Relaxed structures from a DFT study of N on O's site next to a vacancy of O in Al2O3 (C2/m)

They can include metastable forms and reference structures, such as a clean host or a free molecule. Learned potentials proposed many of the starting structures, and made any amorphous part.

A periodic cell (Al76NO112, charge +1), relaxed in HSE06:
189
Lattice="1.3653 11.6324 -5.4461 -10.4372 5.8162 -5.4461 3.1706 7.2702 10.8922" pbc="T T T"
Al -8.431 14.544 -9.268
Al -8.419 17.451 -9.28
O -8.03 11.651 -7.558
O -8.035 14.562 -7.569
O -8.002 17.467 -7.577
Al -5.155 13.111 -7.09
Al -5.182 16.029 -7.053
O -4.256 11.646 -6.765
O -4.244 14.57 -6.778
Al -8.352 13.111 -6.451
Al -2.408 14.546 -6.452
Al -8.284 10.175 -6.401
Al -8.318 16.014 -6.441
O -6.476 13.169 -5.874
O -0.602 11.624 -5.81
O -6.484 16.024 -5.815
O -6.479 18.945 -5.811
N -6.502 10.18 -5.654
O -2.598 10.176 -5.08
O -2.578 13.095 -5.09
O -8.473 14.563 -5.078
O -2.58 16.011 -5.09
O -8.487 8.672 -5.046
O -8.489 11.693 -5.038
Al -6.573 8.577 -4.681
Al -6.571 11.782 -4.674
Al -6.638 5.782 -4.45
Al -0.757 13.092 -4.453
Al -6.642 14.583 -4.459
Al -6.635 17.465 -4.464
Al -0.768 10.18 -4.444
Al -6.722 20.365 -4.407
O -4.818 8.704 -4.078
O 1.08 10.185 -4.125
O -4.817 11.658 -4.077
O 1.075 13.083 -4.116
O -4.803 14.56 -4.138
O -4.8 17.475 -4.141
Al -3.858 7.254 -3.838
Al -3.9 10.181 -3.843
Al -3.86 13.112 -3.844
Al -3.868 16.015 -3.843
O -6.936 7.3 -3.371
O -6.937 13.065 -3.37
O -6.956 4.362 -3.31
O -1.063 8.724 -3.312
O -1.071 11.64 -3.316
O -1.067 14.551 -3.322
O -6.952 16.013 -3.321
O -6.918 18.917 -3.309
O -3.424 10.181 -2.15
O -3.468 4.37 -2.136
O -3.433 7.254 -2.141
O -3.439 13.113 -2.147
O -3.485 16.003 -2.134
O -3.509 18.931 -2.145
Al -6.576 7.342 -1.653
Al -6.58 13.024 -1.654
Al -0.649 2.912 -1.606
Al -0.653 5.811 -1.602
Al -0.658 8.74 -1.611
Al -0.652 11.646 -1.619
Al -0.668 14.551 -1.615
Al -6.559 15.97 -1.611
Al -0.664 17.448 -1.606
Al -6.551 18.891 -1.591
Al -6.575 21.8 -1.57
O -5.592 11.606 -1.355
O 0.289 4.362 -1.299
O -5.634 5.872 -1.347
O 0.256 7.282 -1.307
O -5.591 8.759 -1.35
O 0.275 10.194 -1.312
O 0.277 13.101 -1.323
O -5.642 14.496 -1.349
O 0.281 15.998 -1.325
O -5.628 17.432 -1.318
O -5.619 20.355 -1.316
Al -3.738 8.7 -1.058
Al -3.739 11.665 -1.066
Al -3.79 5.815 -1.001
Al 2.121 13.101 -0.998
Al -3.799 14.549 -1.003
Al -3.793 17.449 -1.001
Al -3.793 20.33 -0.922
Al -6.115 10.185 -0.493
O -1.953 2.914 -0.369
O -1.954 5.825 -0.358
O -1.959 8.754 -0.36
O -1.957 11.618 -0.368
O -7.846 13.046 -0.362
O -1.963 14.538 -0.373
O -1.967 17.451 -0.368
O -7.862 10.177 -0.258
O -4.056 10.18 0.302
O -3.947 13.071 0.343
O -3.942 7.287 0.351
O 1.969 11.656 0.368
O 1.937 14.539 0.373
O -3.954 15.986 0.363
O -3.952 18.895 0.377
O -3.949 21.808 0.409
Al -2.115 4.37 0.992
Al -2.128 7.271 0.999
Al -2.068 10.178 0.975
Al -8.093 11.621 1.037
Al -2.128 13.082 0.979
Al -2.132 15.996 1
Al -2.112 18.888 1.014
O -6.12 8.844 1.24
O -6.123 11.502 1.23
O -0.275 4.371 1.33
O -0.298 7.297 1.341
O -0.262 10.181 1.331
O -0.292 13.067 1.322
O -6.168 14.515 1.305
O -0.295 15.985 1.318
O -6.171 17.439 1.326
O -0.275 18.899 1.318
O -6.179 20.353 1.324
Al 0.644 2.902 1.611
Al 0.639 5.839 1.615
Al -5.243 7.298 1.583
Al 0.679 8.727 1.616
Al 0.678 11.635 1.613
Al -5.251 13.054 1.571
Al 0.631 14.532 1.608
Al -5.243 15.98 1.615
Al 0.632 17.437 1.619
Al -5.248 18.896 1.631
Al -5.064 10.175 1.792
O -2.44 5.825 2.135
O -2.486 8.755 2.12
O -2.482 11.6 2.114
O -2.44 14.522 2.11
O -2.422 20.355 2.121
O 3.444 15.991 2.18
O -2.425 17.441 2.154
O 1.09 2.926 3.312
O 1.087 5.809 3.314
O 1.087 8.716 3.318
O 1.084 11.624 3.314
O -4.89 13.031 3.288
O 1.055 14.528 3.309
O -4.86 15.967 3.323
O 1.06 17.442 3.316
O 1.069 20.354 3.309
O -4.789 10.169 3.447
Al -2.041 8.719 3.833
Al -2.038 11.614 3.828
Al -1.991 14.518 3.792
Al -2.057 17.448 3.898
O -1.089 7.272 4.108
O -1.09 10.167 4.108
O -6.993 11.616 4.129
O -1.082 13.056 4.098
O -7.007 14.526 4.132
O -1.089 15.976 4.125
Al 0.763 4.366 4.439
Al 0.758 10.172 4.45
Al 0.759 13.074 4.449
Al -5.183 14.51 4.42
Al 0.744 15.988 4.45
Al 0.745 18.9 4.446
Al 0.754 7.267 4.451
Al -5.166 11.637 4.518
O -3.315 14.456 5.007
O -3.32 8.705 5.093
O 2.588 10.163 5.082
O -3.317 11.627 5.094
O 2.584 13.081 5.083
O 2.565 15.989 5.097
O 0.569 5.81 5.819
O 0.603 8.706 5.811
O 0.6 11.619 5.807
O -5.313 13.074 5.812
O 0.593 14.527 5.808
Al 2.434 8.718 6.431
Al -3.472 10.171 6.45
Al 2.429 11.623 6.446
Al 2.418 14.534 6.451
O -1.63 10.172 6.76
O -1.629 13.079 6.755
Al -0.698 8.716 7.05
Al -0.694 11.624 7.05
O 2.148 7.252 7.58
O 2.125 10.166 7.577
O 2.117 13.077 7.582
Al 2.502 7.256 9.298

A periodic cell (Al76NO112, charge -1), relaxed in HSE06:
189
Lattice="1.3653 11.6324 -5.4461 -10.4372 5.8162 -5.4461 3.1706 7.2702 10.8922" pbc="T T T"
Al -8.421 14.542 -9.282
Al -8.42 17.445 -9.285
O -8.035 11.659 -7.598
O -8.021 14.548 -7.578
O -8.012 17.451 -7.579
Al -5.192 13.082 -7.055
Al -5.192 15.997 -7.06
O -4.235 11.645 -6.792
O -4.257 14.544 -6.775
Al -8.264 10.184 -6.461
Al -8.324 13.082 -6.432
Al -2.418 14.543 -6.446
Al -8.324 15.992 -6.441
N -6.493 10.15 -5.776
O -0.596 11.631 -5.812
O -6.49 13.12 -5.826
O -6.488 16 -5.818
O -6.488 18.904 -5.823
O -8.553 8.657 -5.071
O -2.58 10.179 -5.095
O -8.512 11.678 -5.078
O -2.576 13.09 -5.082
O -8.482 14.554 -5.079
O -2.578 15.995 -5.083
Al -6.629 5.841 -4.464
Al -6.758 8.775 -4.507
Al -0.771 10.179 -4.45
Al -6.626 11.566 -4.491
Al -0.762 13.083 -4.454
Al -6.639 14.511 -4.46
Al -6.642 17.435 -4.46
Al -6.649 20.35 -4.452
O 1.08 10.178 -4.126
O -4.786 11.581 -4.092
O 1.065 13.073 -4.114
O -4.795 14.511 -4.124
O -4.802 17.434 -4.126
Al -3.939 10.027 -3.857
Al -3.922 7.429 -3.849
Al -3.869 13.037 -3.831
Al -3.871 15.972 -3.838
O -6.946 4.384 -3.322
O -6.909 7.313 -3.336
O -1.06 8.724 -3.317
O -6.988 10.151 -3.263
O -1.071 11.633 -3.314
O -6.946 13.061 -3.331
O -1.063 14.544 -3.316
O -6.951 15.981 -3.325
O -6.954 18.891 -3.324
O -6.96 21.802 -3.316
O -3.475 4.371 -2.132
O -3.482 7.269 -2.125
O -3.485 10.177 -2.126
O -3.467 13.086 -2.121
O -3.474 15.989 -2.129
O -3.474 18.899 -2.129
Al -0.644 5.813 -1.606
Al -6.552 7.28 -1.62
Al -0.667 8.728 -1.612
Al -6.554 10.178 -1.585
Al -0.67 11.633 -1.612
Al -6.564 13.078 -1.627
Al -0.667 14.54 -1.609
Al -6.561 15.987 -1.618
Al -0.662 17.449 -1.612
Al -6.562 18.895 -1.615
Al -6.565 21.802 -1.609
O 0.29 4.361 -1.319
O -5.629 5.821 -1.321
O 0.267 7.281 -1.319
O -5.618 8.725 -1.302
O 0.269 10.183 -1.32
O -5.627 11.635 -1.3
O 0.267 13.085 -1.317
O -5.628 14.534 -1.326
O 0.268 15.993 -1.319
O -5.624 17.442 -1.329
O -5.626 20.349 -1.326
Al -3.783 5.823 -1.005
Al -3.778 8.725 -1.002
Al -3.786 11.625 -1.005
Al 2.111 13.084 -0.993
Al -3.787 14.535 -0.993
Al -3.783 17.444 -0.994
Al -3.785 20.353 -0.99
O -1.951 2.915 -0.368
O -1.951 5.818 -0.366
O -1.955 8.729 -0.361
O -7.862 10.174 -0.357
O -1.957 11.633 -0.362
O -7.86 13.081 -0.376
O -1.957 14.541 -0.362
O -1.956 17.45 -0.37
O -3.94 7.268 0.373
O -3.943 10.179 0.377
O 1.958 11.634 0.366
O -3.944 13.089 0.373
O 1.957 14.535 0.368
O -3.945 15.995 0.366
O -3.942 18.904 0.366
O -3.946 21.813 0.371
Al -2.118 4.366 0.989
Al -2.117 7.272 0.996
Al -2.117 10.181 0.996
Al -8.019 11.625 0.993
Al -2.116 13.091 0.999
Al -2.111 16.002 1.006
Al -2.108 18.905 1.007
O -0.286 4.37 1.331
O -0.285 7.279 1.333
O -6.173 8.716 1.325
O -0.274 10.182 1.324
O -6.179 11.622 1.324
O -0.273 13.089 1.321
O -6.18 14.527 1.302
O -0.267 15.997 1.318
O -6.172 17.446 1.302
O -0.263 18.921 1.313
O -6.182 20.362 1.304
Al 0.62 2.901 1.618
Al 0.659 5.824 1.608
Al -5.237 7.259 1.61
Al 0.662 8.727 1.608
Al -5.238 10.171 1.615
Al 0.663 11.635 1.611
Al -5.245 13.078 1.608
Al 0.663 14.543 1.613
Al -5.252 15.985 1.599
Al 0.658 17.458 1.612
Al -5.251 18.907 1.598
O -2.433 5.818 2.131
O -2.431 8.728 2.133
O -2.426 11.635 2.131
O -2.421 14.545 2.135
O -2.395 17.451 2.13
O -2.415 20.37 2.126
O 1.04 2.903 3.319
O 1.049 5.815 3.319
O 1.061 8.726 3.315
O -4.844 10.175 3.322
O 1.063 11.634 3.316
O -4.855 13.074 3.316
O 1.081 14.536 3.311
O -4.884 15.961 3.298
O 1.08 17.447 3.309
O 1.078 20.365 3.314
Al -2.027 8.726 3.837
Al -2.024 11.636 3.836
Al -2.027 14.55 3.846
Al -2.033 17.446 3.872
O -1.093 7.272 4.124
O -1.09 10.18 4.123
O -7 11.626 4.124
O -1.09 13.088 4.116
O -7.013 14.522 4.121
O -1.062 15.98 4.137
Al 0.748 7.27 4.45
Al -5.175 14.533 4.449
Al 0.745 4.361 4.45
Al 0.75 10.182 4.452
Al -5.157 11.631 4.459
Al 0.748 13.096 4.459
Al 0.759 15.994 4.456
Al 0.745 18.897 4.453
O -3.32 8.729 5.08
O 2.581 10.175 5.072
O -3.319 11.631 5.077
O 2.586 13.077 5.076
O -3.332 14.511 5.072
O 2.584 15.991 5.079
O 0.588 5.814 5.812
O 0.593 8.729 5.81
O 0.595 11.635 5.811
O -5.314 13.077 5.819
O 0.601 14.526 5.803
Al 2.421 8.72 6.435
Al -3.471 10.192 6.442
Al 2.424 11.633 6.439
Al 2.409 14.538 6.443
O -1.627 10.212 6.765
O -1.624 13.153 6.76
Al -0.701 8.749 7.059
Al -0.703 11.689 7.053
O 2.108 7.263 7.567
O 2.123 10.176 7.572
O 2.127 13.08 7.578
Al 2.492 7.259 9.277
Al 2.524 10.181 9.282

A periodic cell (Al76NO112, charge +1), relaxed in DD-r2SCAN (33.2% exact exchange):
189
Lattice="1.3586 11.5454 -5.41 -10.3475 5.7727 -5.41 3.1359 7.2159 10.82" pbc="T T T"
Al -8.353 14.434 -9.207
Al -8.341 17.32 -9.219
O -7.955 11.563 -7.509
O -7.96 14.453 -7.52
O -7.927 17.336 -7.527
Al -5.112 13.012 -7.042
Al -5.138 15.909 -7.007
O -4.215 11.558 -6.724
O -4.203 14.461 -6.736
Al -8.212 10.099 -6.359
Al -8.277 13.013 -6.409
Al -2.383 14.436 -6.41
Al -8.245 15.894 -6.398
O -0.592 11.536 -5.77
O -6.419 13.071 -5.832
O -6.426 15.904 -5.775
O -6.42 18.803 -5.77
N -6.441 10.103 -5.614
O -2.554 12.997 -5.059
O -2.557 15.891 -5.059
O -8.417 8.606 -5.016
O -2.576 10.099 -5.05
O -8.418 11.606 -5.007
O -8.403 14.455 -5.047
Al -6.518 8.512 -4.645
Al -6.516 11.694 -4.639
Al -6.582 5.738 -4.423
Al -0.761 10.104 -4.416
Al -0.749 12.993 -4.425
Al -6.586 14.474 -4.43
Al -6.579 17.334 -4.434
Al -6.663 20.212 -4.38
O 1.072 10.108 -4.096
O 1.068 12.984 -4.088
O -4.762 14.452 -4.109
O -4.759 17.343 -4.113
O -4.776 8.635 -4.05
O -4.774 11.573 -4.049
Al -3.819 7.198 -3.813
Al -3.865 10.104 -3.819
Al -3.822 13.015 -3.819
Al -3.831 15.895 -3.818
O -6.901 4.328 -3.288
O -6.883 7.242 -3.349
O -1.057 8.658 -3.29
O -1.065 11.552 -3.294
O -6.884 12.969 -3.348
O -1.06 14.442 -3.3
O -6.898 15.893 -3.299
O -6.863 18.775 -3.287
O -3.434 4.336 -2.123
O -3.399 7.198 -2.128
O -3.39 10.104 -2.138
O -3.404 13.016 -2.134
O -3.451 15.883 -2.121
O -3.475 18.789 -2.132
Al -0.646 2.89 -1.596
Al -0.651 5.767 -1.592
Al -6.525 7.287 -1.643
Al -0.655 8.674 -1.602
Al -0.649 11.558 -1.609
Al -6.53 12.925 -1.644
Al -0.665 14.442 -1.604
Al -6.507 15.85 -1.601
Al -0.661 17.317 -1.596
Al -6.5 18.749 -1.581
Al -6.523 21.636 -1.562
O 0.287 4.329 -1.293
O -5.587 5.828 -1.341
O 0.255 7.227 -1.301
O -5.544 8.693 -1.343
O 0.273 10.118 -1.306
O -5.545 11.519 -1.348
O 0.276 13.003 -1.317
O -5.595 14.387 -1.343
O 0.281 15.879 -1.319
O -5.581 17.3 -1.311
O -5.573 20.202 -1.309
Al -3.706 8.633 -1.054
Al -3.707 11.578 -1.062
Al -3.758 5.771 -0.994
Al 2.105 13.003 -0.991
Al -3.767 14.44 -0.997
Al -3.761 17.318 -0.995
Al -3.762 20.178 -0.916
Al -6.06 10.108 -0.485
O -1.936 2.892 -0.365
O -1.937 5.781 -0.354
O -1.943 8.688 -0.357
O -1.941 11.53 -0.365
O -7.78 12.948 -0.358
O -1.946 14.429 -0.369
O -1.95 17.32 -0.364
O -7.796 10.101 -0.257
O -3.912 7.232 0.346
O -4.026 10.104 0.296
O -3.918 12.972 0.337
O 1.951 11.569 0.363
O 1.92 14.43 0.368
O -3.924 15.866 0.357
O -3.922 18.753 0.372
O -3.92 21.644 0.404
Al -2.101 4.337 0.984
Al -2.115 7.216 0.991
Al -2.055 10.102 0.965
Al -8.026 11.535 1.028
Al -2.114 12.984 0.972
Al -2.118 15.876 0.992
Al -2.098 18.746 1.006
O -6.07 8.78 1.231
O -6.073 11.414 1.221
O -0.277 4.338 1.322
O -0.299 7.243 1.334
O -0.264 10.104 1.324
O -0.293 12.968 1.314
O -6.121 14.407 1.298
O -0.295 15.864 1.31
O -6.123 17.308 1.318
O -0.275 18.757 1.31
O -6.131 20.2 1.316
Al 0.638 2.88 1.599
Al 0.633 5.796 1.604
Al -5.2 7.243 1.572
Al 0.673 8.662 1.604
Al 0.673 11.547 1.601
Al -5.208 12.956 1.56
Al 0.627 14.422 1.596
Al -5.199 15.86 1.604
Al 0.629 17.306 1.606
Al -5.204 18.754 1.62
Al -5.017 10.099 1.781
O -2.428 5.782 2.121
O -2.475 8.691 2.105
O -2.472 11.512 2.099
O -2.429 14.412 2.096
O -2.412 17.31 2.139
O -2.409 20.202 2.107
O 3.412 15.871 2.163
O 1.081 2.904 3.288
O 1.079 5.766 3.29
O 1.079 8.65 3.296
O 1.076 11.536 3.291
O -4.849 12.933 3.265
O 1.049 14.419 3.285
O -4.82 15.847 3.3
O 1.054 17.311 3.292
O 1.062 20.201 3.286
O -4.751 10.093 3.425
Al -2.032 8.654 3.807
Al -2.029 11.527 3.802
Al -1.983 14.409 3.767
Al -2.046 17.317 3.87
O -1.084 7.218 4.078
O -1.084 10.09 4.078
O -6.939 11.529 4.1
O -1.076 12.958 4.067
O -6.953 14.417 4.102
O -1.083 15.856 4.093
Al 0.758 4.333 4.409
Al 0.745 7.212 4.422
Al 0.749 10.096 4.42
Al 0.749 12.976 4.418
Al -5.144 14.401 4.391
Al 0.735 15.868 4.419
Al 0.736 18.758 4.416
Al -5.128 11.549 4.488
O -3.293 14.347 4.976
O -3.296 8.639 5.061
O 2.563 10.087 5.05
O -3.293 11.539 5.061
O 2.56 12.983 5.051
O 2.541 15.869 5.063
O 0.559 5.767 5.778
O 0.591 8.641 5.77
O 0.588 11.531 5.766
O -5.277 12.975 5.771
O 0.582 14.417 5.765
Al 2.407 8.653 6.388
Al -3.451 10.093 6.406
Al 2.402 11.536 6.402
Al 2.392 14.424 6.406
O -1.624 10.094 6.717
O -1.623 12.98 6.711
Al -0.695 8.65 7.002
Al -0.692 11.536 7.003
O 2.12 7.197 7.529
O 2.096 10.089 7.527
O 2.088 12.978 7.531
Al 2.47 7.202 9.235

A periodic cell (Al76NO112, charge -1), relaxed in DD-r2SCAN (33.2% exact exchange):
189
Lattice="1.3586 11.5454 -5.41 -10.3475 5.7727 -5.41 3.1359 7.2159 10.82" pbc="T T T"
Al -8.342 14.434 -9.219
Al -8.341 17.316 -9.222
O -7.961 11.573 -7.547
O -7.945 14.44 -7.527
O -7.936 17.322 -7.527
Al -5.147 12.985 -7.007
Al -5.147 15.878 -7.011
O -4.192 11.559 -6.749
O -4.215 14.436 -6.73
Al -8.19 10.108 -6.415
Al -8.25 12.985 -6.388
Al -2.391 14.435 -6.401
Al -8.249 15.873 -6.396
O -0.585 11.545 -5.769
O -6.431 13.023 -5.783
O -6.429 15.881 -5.776
O -6.43 18.763 -5.78
N -6.43 10.074 -5.736
O -2.557 10.105 -5.061
O -2.554 15.876 -5.05
O -8.478 8.595 -5.039
O -8.438 11.591 -5.045
O -2.552 12.994 -5.049
O -8.41 14.446 -5.046
Al -6.696 8.709 -4.475
Al -6.57 11.481 -4.46
Al -6.574 5.797 -4.432
Al -0.762 10.104 -4.419
Al -0.753 12.987 -4.423
Al -6.583 14.405 -4.429
Al -6.585 17.306 -4.429
Al -6.592 20.199 -4.421
O 1.074 10.103 -4.095
O -4.745 11.498 -4.06
O 1.06 12.977 -4.084
O -4.754 14.405 -4.094
O -4.761 17.305 -4.095
Al -3.883 7.371 -3.821
Al -3.901 9.957 -3.83
Al -3.83 12.942 -3.804
Al -3.833 15.854 -3.811
O -6.892 4.352 -3.298
O -6.857 7.258 -3.311
O -1.054 8.66 -3.293
O -1.063 11.548 -3.291
O -6.893 12.966 -3.307
O -1.056 14.436 -3.293
O -6.897 15.863 -3.301
O -6.899 18.751 -3.3
O -6.905 21.64 -3.292
O -6.933 10.077 -3.24
O -3.44 4.339 -2.117
O -3.446 7.215 -2.11
O -3.449 10.102 -2.111
O -3.432 12.99 -2.106
O -3.439 15.871 -2.114
O -3.439 18.759 -2.114
Al -0.64 5.771 -1.593
Al -6.501 7.226 -1.607
Al -0.663 8.664 -1.6
Al -6.502 10.102 -1.573
Al -0.666 11.547 -1.6
Al -6.512 12.981 -1.614
Al -0.664 14.433 -1.597
Al -6.509 15.869 -1.605
Al -0.658 17.32 -1.6
Al -6.511 18.755 -1.602
Al -6.513 21.64 -1.597
O 0.289 4.329 -1.31
O -5.581 5.778 -1.313
O 0.266 7.228 -1.31
O -5.571 8.66 -1.293
O 0.269 10.108 -1.312
O -5.579 11.549 -1.292
O 0.267 12.989 -1.309
O -5.58 14.426 -1.318
O 0.268 15.875 -1.311
O -5.577 17.313 -1.321
O -5.578 20.198 -1.318
Al -3.75 5.781 -0.997
Al -3.745 8.661 -0.993
Al -3.753 11.539 -0.997
Al 2.095 12.987 -0.985
Al -3.754 14.428 -0.985
Al -3.751 17.315 -0.986
Al -3.752 20.202 -0.982
O -1.933 2.894 -0.362
O -1.933 5.775 -0.36
O -1.937 8.665 -0.355
O -7.796 10.098 -0.351
O -1.94 11.547 -0.356
O -7.794 12.985 -0.37
O -1.939 14.434 -0.356
O -1.938 17.321 -0.364
O -3.91 7.215 0.369
O -3.912 10.104 0.373
O 1.94 11.548 0.363
O -3.913 12.991 0.369
O 1.939 14.427 0.365
O -3.914 15.876 0.362
O -3.912 18.764 0.363
O -3.915 21.651 0.368
Al -2.102 4.335 0.984
Al -2.101 7.219 0.99
Al -2.101 10.106 0.99
Al -7.955 11.539 0.988
Al -2.101 12.994 0.993
Al -2.096 15.883 0.999
Al -2.093 18.765 1
O -0.285 4.339 1.326
O -0.284 7.225 1.327
O -6.125 8.652 1.32
O -0.274 10.107 1.319
O -6.13 11.536 1.318
O -0.273 12.992 1.316
O -6.131 14.42 1.296
O -0.266 15.878 1.312
O -6.124 17.316 1.296
O -0.262 18.78 1.307
O -6.134 20.211 1.298
Al 0.618 2.881 1.608
Al 0.656 5.781 1.599
Al -5.192 7.207 1.6
Al 0.659 8.662 1.599
Al -5.194 10.096 1.606
Al 0.659 11.549 1.602
Al -5.2 12.982 1.599
Al 0.66 14.435 1.604
Al -5.207 15.867 1.589
Al 0.655 17.329 1.603
Al -5.207 18.767 1.588
O -2.419 5.776 2.118
O -2.417 8.664 2.121
O -2.413 11.548 2.119
O -2.409 14.437 2.121
O -2.382 17.322 2.116
O -2.402 20.219 2.113
O 1.034 2.883 3.299
O 1.042 5.773 3.299
O 1.054 8.662 3.295
O -4.802 10.1 3.301
O 1.056 11.548 3.295
O -4.814 12.978 3.295
O 1.076 14.427 3.29
O -4.844 15.843 3.277
O 1.075 17.319 3.288
O 1.072 20.213 3.293
Al -2.016 8.662 3.813
Al -2.014 11.551 3.812
Al -2.017 14.443 3.82
Al -2.018 17.317 3.845
O -1.087 7.219 4.096
O -1.084 10.105 4.095
O -6.945 11.54 4.097
O -1.084 12.992 4.088
O -6.958 14.414 4.094
O -1.053 15.861 4.101
Al 0.737 4.33 4.423
Al 0.739 7.217 4.422
Al 0.742 10.107 4.424
Al -5.118 11.545 4.431
Al 0.74 12.998 4.431
Al -5.135 14.425 4.421
Al 0.752 15.875 4.426
Al 0.738 18.758 4.425
O -3.296 8.665 5.05
O 2.557 10.1 5.042
O -3.295 11.545 5.047
O 2.562 12.98 5.046
O -3.307 14.404 5.042
O 2.559 15.873 5.049
O 0.578 5.772 5.773
O 0.582 8.665 5.771
O 0.584 11.549 5.772
O -5.277 12.98 5.779
O 0.59 14.419 5.764
Al 2.395 8.656 6.394
Al -3.45 10.117 6.4
Al 2.398 11.547 6.398
Al 2.383 14.43 6.402
O -1.62 10.136 6.724
O -1.617 13.054 6.719
Al -0.698 8.685 7.013
Al -0.7 11.602 7.008
O 2.08 7.21 7.518
O 2.095 10.101 7.524
O 2.099 12.983 7.53
Al 2.461 7.205 9.217
Al 2.493 10.105 9.222

A periodic cell (Al76NO112, charge +1), relaxed in r2SCAN:
189
Lattice="1.3651 11.64 -5.4524 -10.4439 5.82 -5.4524 3.1743 7.275 10.9047" pbc="T T T"
Al -8.436 14.553 -9.28
Al -8.424 17.462 -9.292
O -8.032 11.657 -7.569
O -8.037 14.571 -7.581
O -8.004 17.477 -7.588
Al -5.162 13.118 -7.098
Al -5.188 16.038 -7.062
O -4.259 11.653 -6.777
O -4.247 14.578 -6.788
Al -8.356 13.119 -6.462
Al -2.41 14.554 -6.461
Al -8.324 16.023 -6.451
Al -8.29 10.182 -6.41
O -6.481 13.176 -5.878
O -0.603 11.631 -5.815
O -6.488 16.033 -5.82
O -6.484 18.956 -5.816
N -6.506 10.186 -5.661
O -8.495 8.678 -5.055
O -2.602 10.182 -5.089
O -2.581 13.103 -5.098
O -8.48 14.572 -5.087
O -2.584 16.021 -5.098
O -8.496 11.699 -5.047
Al -6.579 8.585 -4.682
Al -6.577 11.786 -4.676
Al -6.644 5.785 -4.456
Al -0.76 13.1 -4.457
Al -6.648 14.592 -4.463
Al -6.641 17.475 -4.467
Al -0.771 10.187 -4.449
Al -6.728 20.377 -4.41
O -4.822 8.708 -4.083
O 1.078 10.191 -4.129
O -4.821 11.666 -4.082
O 1.073 13.091 -4.12
O -4.808 14.569 -4.142
O -4.806 17.485 -4.145
Al -3.859 7.257 -3.843
Al -3.902 10.187 -3.849
Al -3.862 13.12 -3.85
Al -3.87 16.025 -3.848
O -6.946 7.302 -3.374
O -6.947 13.074 -3.373
O -6.965 4.364 -3.314
O -1.069 8.729 -3.315
O -1.076 11.647 -3.319
O -1.072 14.56 -3.324
O -6.961 16.022 -3.324
O -6.929 18.927 -3.311
O -3.424 10.187 -2.155
O -3.438 13.122 -2.152
O -3.467 4.371 -2.14
O -3.433 7.258 -2.146
O -3.484 16.013 -2.138
O -3.507 18.942 -2.149
Al -6.583 7.345 -1.656
Al -6.588 13.033 -1.656
Al -0.652 2.914 -1.608
Al -0.656 5.814 -1.604
Al -0.66 8.745 -1.614
Al -0.654 11.653 -1.621
Al -0.67 14.56 -1.616
Al -6.565 15.981 -1.613
Al -0.667 17.459 -1.607
Al -6.557 18.903 -1.593
Al -6.58 21.814 -1.573
O -5.637 5.874 -1.351
O -5.595 8.763 -1.356
O -5.596 11.615 -1.362
O -5.645 14.506 -1.352
O 0.289 4.364 -1.303
O 0.257 7.286 -1.311
O 0.276 10.2 -1.316
O 0.278 13.109 -1.326
O 0.282 16.009 -1.328
O -5.631 17.443 -1.321
O -5.623 20.368 -1.32
Al -3.739 8.704 -1.062
Al -3.739 11.673 -1.07
Al -3.792 5.818 -1.004
Al 2.122 13.109 -1.001
Al -3.801 14.558 -1.006
Al -3.795 17.46 -1.004
Al -3.795 20.344 -0.926
Al -6.123 10.192 -0.506
O -1.954 2.916 -0.368
O -1.955 5.828 -0.358
O -1.96 8.759 -0.36
O -1.958 11.625 -0.368
O -7.851 13.055 -0.361
O -1.964 14.547 -0.372
O -1.968 17.462 -0.366
O -7.868 10.184 -0.26
O -3.945 7.291 0.349
O -4.059 10.187 0.301
O -3.951 13.079 0.341
O 1.969 11.662 0.366
O 1.938 14.548 0.372
O -3.957 15.996 0.361
O -3.955 18.907 0.375
O -3.953 21.822 0.405
Al -2.118 4.372 0.994
Al -2.13 7.274 1.001
Al -2.072 10.184 0.977
Al -8.098 11.63 1.04
Al -2.13 13.091 0.982
Al -2.135 16.006 1.002
Al -2.115 18.9 1.016
O -6.128 8.847 1.243
O -6.131 11.513 1.233
O -0.277 4.373 1.332
O -0.299 7.301 1.343
O -0.264 10.187 1.333
O -0.293 13.075 1.324
O -6.174 14.525 1.308
O -0.297 15.995 1.32
O -6.176 17.45 1.328
O -0.277 18.911 1.32
O -6.184 20.366 1.326
Al 0.645 2.903 1.612
Al 0.641 5.842 1.617
Al -5.244 7.301 1.585
Al 0.68 8.732 1.616
Al 0.679 11.642 1.613
Al -5.253 13.063 1.572
Al 0.633 14.541 1.609
Al -5.245 15.991 1.616
Al 0.634 17.448 1.619
Al -5.249 18.908 1.632
Al -5.072 10.182 1.79
O -2.446 5.828 2.138
O -2.488 8.76 2.123
O -2.485 11.608 2.117
O -2.447 14.531 2.114
O -2.428 20.368 2.125
O 3.442 16.001 2.182
O -2.431 17.452 2.158
O 1.094 2.928 3.314
O 1.092 5.813 3.316
O 1.091 8.721 3.32
O 1.088 11.631 3.316
O -4.888 13.04 3.29
O 1.061 14.537 3.311
O -4.859 15.978 3.325
O 1.065 17.453 3.317
O 1.074 20.367 3.311
O -4.79 10.176 3.447
Al -2.043 8.724 3.838
Al -2.04 11.622 3.832
Al -1.995 14.527 3.797
Al -2.059 17.459 3.902
O -1.088 7.276 4.112
O -1.089 10.173 4.111
O -6.996 11.624 4.131
O -1.081 13.065 4.101
O -7.01 14.536 4.135
O -1.088 15.986 4.126
Al 0.766 4.369 4.442
Al -5.185 14.52 4.423
Al 0.747 18.912 4.449
Al 0.756 7.271 4.455
Al 0.76 10.179 4.453
Al -5.168 11.643 4.519
Al 0.76 13.082 4.452
Al 0.745 15.998 4.452
O -3.317 14.467 5.015
O -3.321 8.711 5.1
O 2.59 10.17 5.089
O -3.318 11.634 5.1
O 2.586 13.09 5.09
O 2.568 15.999 5.103
O 0.57 5.815 5.824
O 0.603 8.712 5.816
O 0.6 11.626 5.812
O -5.317 13.082 5.816
O 0.593 14.536 5.812
Al 2.434 8.724 6.44
Al -3.474 10.176 6.457
Al 2.43 11.631 6.454
Al 2.419 14.543 6.459
O -1.632 10.177 6.769
O -1.631 13.086 6.763
Al -0.696 8.721 7.057
Al -0.693 11.631 7.058
O 2.144 7.258 7.59
O 2.122 10.173 7.587
O 2.115 13.085 7.591
Al 2.503 7.262 9.308
